Relaxed surfaces of Sr7Sn3O2 (Cmmm)

Miller indices refer to the conventional cell with roughly a = 5.2 Å, b = 26.2 Å, c = 5.1 Å. A slab's termination, or an adsorbate's site, needn't be the most stable one. Unless it was free, the lattice is the bulk crystal's, which may come from another functional.

A (010) slab (2 O, 3 Sn and 7 Sr atoms), relaxed in r2SCAN with the first 2 atoms held:
12
Lattice="5.0521 0 0 0 5.2059 0 0 0 25.8173" pbc="T T F"
Sr 0 0 12.909
Sn 2.526 2.603 12.909
Sr 0 0 7.642
Sn 2.526 2.603 8.056
O 0 0 10.33
Sr 2.526 0 10.316
Sr 0 2.603 10.338
O 0 0 15.487
Sr 2.526 0 15.501
Sr 0 2.603 15.479
Sn 2.526 2.603 17.762
Sr 0 0 18.175
